Relaxed structures: Fd-3m Si(110) on P42/mnm Bi2MgO6(110)

3 cells of Si(110) on 1 of Bi2MgO6(110), with [1-1-2] along [1-10]; the film is strained by +3.8% and +2.6% in the plane and −1.4% along its normal. The learned potential PET-MAD placed the film on the substrate, for up to three pairs of terminations. DFT then relaxed up to 6 Å on each side of the interface, with the rest of the substrate held and the rest of the film rigid, and the same atoms of each slab alone.

The interface (Bi28H6Mg14O84Si72), relaxed in r2SCAN+rVV10:
204
Lattice="6.825 0 0 0 9.7636 0 0 0 60.48" pbc="T T F"
O 3.411 0 6.894
O 3.395 3.241 6.998
O 3.41 6.523 6.995
O 1.311 4.885 8.065
O 5.515 4.88 8.071
O 1.261 1.596 8.183
Bi 3.416 1.639 8.177
O 5.57 1.603 8.159
Mg 3.411 4.882 8.176
Bi 3.414 8.125 8.177
O 1.259 8.166 8.178
O 5.568 8.167 8.173
Bi 0.006 3.227 8.427
Bi 6.824 6.538 8.425
Mg 0 0.001 8.451
O 3.411 3.244 9.632
O 3.414 6.515 9.63
O 3.42 9.762 9.576
O 6.821 0 10.429
O 6.822 3.287 10.453
O 6.823 6.475 10.452
O 2.086 1.603 11.731
O 4.739 1.604 11.733
Bi 3.412 3.255 11.726
Bi 3.41 6.508 11.724
O 2.085 8.159 11.733
O 4.739 8.157 11.735
Mg 3.412 9.762 11.694
Bi 0 1.624 11.795
O 2.055 4.881 11.752
O 4.766 4.881 11.753
Mg 6.822 4.881 11.793
Bi 0 8.14 11.795
O 0 0 13.097
O 0 3.273 13.058
O 0 6.491 13.058
O 3.413 0 13.809
O 3.413 3.273 13.849
O 3.413 6.491 13.849
Mg 0 0 15.16
O 1.311 1.609 15.16
Bi 3.413 1.628 15.16
O 5.514 1.609 15.16
Bi 0 3.253 15.16
O 1.35 4.882 15.16
Mg 3.413 4.882 15.16
O 5.475 4.882 15.16
Bi 0 6.51 15.16
Bi 3.413 8.135 15.16
O 1.311 8.155 15.16
O 5.514 8.155 15.16
O 3.413 0 16.51
O 3.413 3.273 16.47
O 3.413 6.491 16.47
O 0 0 17.222
O 0 3.273 17.261
O 0 6.491 17.261
Mg 3.413 0 18.572
Bi 0 1.628 18.572
O 2.102 1.609 18.572
O 4.723 1.609 18.572
Bi 3.413 3.253 18.572
Mg 0 4.882 18.572
O 2.062 4.882 18.572
O 4.763 4.882 18.572
Bi 3.413 6.51 18.572
Bi 0 8.135 18.572
O 2.102 8.155 18.572
O 4.723 8.155 18.572
O 0 0 19.922
O 0 3.273 19.883
O 0 6.491 19.883
O 3.413 0 20.634
O 3.413 3.273 20.674
O 3.413 6.491 20.674
Mg 0 0 21.984
O 1.311 1.609 21.984
Bi 3.413 1.628 21.984
O 5.514 1.609 21.984
Bi 0 3.253 21.984
O 1.35 4.882 21.984
Mg 3.413 4.882 21.984
O 5.475 4.882 21.984
Bi 0 6.51 21.984
Bi 3.413 8.135 21.984
O 1.311 8.155 21.984
O 5.514 8.155 21.984
O 3.413 0 23.334
O 3.413 3.273 23.295
O 3.413 6.491 23.295
O 0 0 24.047
O 0 3.273 24.086
O 0 6.491 24.086
Bi 3.303 6.443 25.338
Bi 0.069 8.15 25.306
O 2.142 8.173 25.288
Mg 3.411 0.004 25.385
O 2.114 1.608 25.448
O 4.761 1.559 25.367
Bi 3.48 3.234 25.433
O 2.038 4.807 25.401
O 4.745 4.943 25.388
Mg 6.801 4.896 25.353
Bi 0.024 1.671 25.482
O 4.751 8.054 25.655
O 6.706 3.389 26.685
O 0.135 6.561 26.668
O 6.777 9.612 26.868
O 3.743 3.284 27.502
O 3.195 6.561 27.458
O 3.456 9.663 27.458
Bi 4.64 8.076 27.996
O 1.397 1.84 28.39
Bi 0.906 6.608 28.627
O 1.739 4.752 28.703
Bi 3.47 1.606 28.832
Bi 0.1 3.405 28.771
Mg 3.786 4.941 28.816
O 5.707 1.75 28.871
O 5.897 5.319 28.889
Mg 0.265 0.324 28.97
O 3.399 6.519 30.096
O 5.626 9.101 30.123
O 1.755 9.434 30.094
O 3.94 3.634 30.336
Si 4.858 9.598 31.449
Si 2.72 6.778 31.52
Si 2.498 9.097 31.475
O 4.829 1.458 31.643
Si 4.72 3.079 31.602
Si 0.187 3.591 31.601
Si 0.598 5.803 31.984
Si 1.417 0.203 33.4
Si 1.408 2.629 33.41
Si 3.7 5.917 33.521
Si 5.975 6.737 33.535
Si 6.006 9.092 33.463
Si 3.604 3.566 33.578
Si 4.828 0.213 35.325
Si 0.265 3.448 35.332
Si 2.564 9.193 35.333
Si 4.838 2.632 35.353
Si 0.339 5.848 35.387
Si 2.544 6.793 35.371
Si 1.411 0.227 37.238
Si 1.432 2.646 37.239
Si 3.687 3.481 37.238
Si 3.707 5.901 37.239
Si 5.962 6.736 37.238
Si 5.982 9.155 37.239
Si 4.824 0.227 39.132
Si 4.845 2.646 39.132
Si 0.274 3.481 39.132
Si 0.295 5.901 39.132
Si 2.549 6.736 39.132
Si 2.57 9.155 39.132
Si 1.411 0.227 41.025
Si 1.432 2.646 41.025
Si 3.687 3.481 41.025
Si 3.707 5.901 41.025
Si 5.962 6.736 41.025
Si 5.982 9.155 41.025
Si 4.824 0.227 42.918
Si 4.845 2.646 42.919
Si 0.274 3.481 42.918
Si 0.295 5.901 42.919
Si 2.549 6.736 42.918
Si 2.57 9.155 42.919
Si 1.411 0.227 44.811
Si 1.432 2.646 44.812
Si 3.687 3.481 44.811
Si 3.707 5.901 44.812
Si 5.962 6.736 44.811
Si 5.982 9.155 44.812
Si 4.824 0.227 46.705
Si 4.845 2.646 46.705
Si 0.274 3.481 46.705
Si 0.295 5.901 46.705
Si 2.549 6.736 46.705
Si 2.57 9.155 46.705
Si 1.411 0.23 48.592
Si 1.435 2.648 48.593
Si 3.686 3.485 48.592
Si 3.71 5.903 48.593
Si 5.96 6.739 48.592
Si 5.984 9.157 48.593
Si 4.817 0.237 50.476
Si 4.852 2.644 50.476
Si 0.267 3.492 50.476
Si 0.302 5.899 50.476
Si 2.542 6.746 50.476
Si 2.577 9.153 50.476
Si 1.391 0.252 52.319
Si 1.454 2.635 52.321
Si 3.666 3.506 52.319
Si 3.729 5.889 52.321
Si 5.941 6.761 52.319
Si 6.004 9.144 52.321
H 0.796 3.088 53.585
H 4.324 3.055 53.585
H 3.071 6.343 53.585
H 6.599 6.31 53.585
H 2.049 9.564 53.585
H 5.346 9.598 53.585

The strained slab of Fd-3m Si(110) alone (H6Si72), relaxed in r2SCAN+rVV10:
78
Lattice="6.825 0 0 0 9.7636 0 0 0 35.84" pbc="T T F"
Si 4.867 0.207 6.883
Si 0.317 3.461 6.883
Si 2.592 6.716 6.883
Si 5.123 2.456 7.513
Si 0.573 5.71 7.513
Si 2.848 8.965 7.513
Si 1.337 0.287 8.844
Si 1.415 2.663 8.809
Si 3.611 3.542 8.843
Si 3.69 5.918 8.81
Si 5.887 6.797 8.843
Si 5.965 9.173 8.81
Si 4.836 0.216 10.712
Si 4.863 2.631 10.698
Si 0.286 3.47 10.711
Si 0.313 5.884 10.698
Si 2.56 6.725 10.712
Si 2.589 9.139 10.699
Si 1.424 0.219 12.602
Si 1.445 2.639 12.603
Si 3.699 3.474 12.602
Si 3.72 5.893 12.603
Si 5.974 6.728 12.602
Si 5.995 9.148 12.603
Si 4.837 0.219 14.496
Si 4.857 2.639 14.496
Si 0.286 3.474 14.496
Si 0.307 5.893 14.496
Si 2.562 6.728 14.496
Si 2.582 9.148 14.496
Si 1.424 0.219 16.389
Si 1.445 2.639 16.389
Si 3.699 3.474 16.389
Si 3.72 5.893 16.389
Si 5.974 6.728 16.389
Si 5.995 9.148 16.389
Si 4.837 0.219 18.282
Si 4.857 2.639 18.283
Si 0.286 3.474 18.282
Si 0.307 5.893 18.283
Si 2.562 6.728 18.282
Si 2.582 9.148 18.283
Si 1.424 0.219 20.175
Si 1.445 2.639 20.176
Si 3.699 3.474 20.175
Si 3.72 5.893 20.176
Si 5.974 6.728 20.175
Si 5.995 9.148 20.176
Si 4.837 0.219 22.069
Si 4.857 2.639 22.069
Si 0.286 3.474 22.069
Si 0.307 5.893 22.069
Si 2.562 6.728 22.069
Si 2.582 9.148 22.069
Si 1.423 0.223 23.956
Si 1.447 2.641 23.957
Si 3.698 3.477 23.956
Si 3.722 5.895 23.957
Si 5.973 6.732 23.956
Si 5.997 9.15 23.957
Si 4.83 0.23 25.84
Si 4.865 2.637 25.84
Si 0.28 3.484 25.84
Si 0.315 5.891 25.84
Si 2.554 6.739 25.84
Si 2.59 9.146 25.84
Si 1.403 0.244 27.683
Si 1.467 2.627 27.685
Si 3.678 3.499 27.683
Si 3.742 5.882 27.685
Si 5.953 6.753 27.683
Si 6.017 9.137 27.685
H 4.337 3.048 28.949
H 0.809 3.081 28.949
H 3.084 6.335 28.949
H 6.612 6.303 28.949
H 2.062 9.557 28.949
H 5.359 9.59 28.949
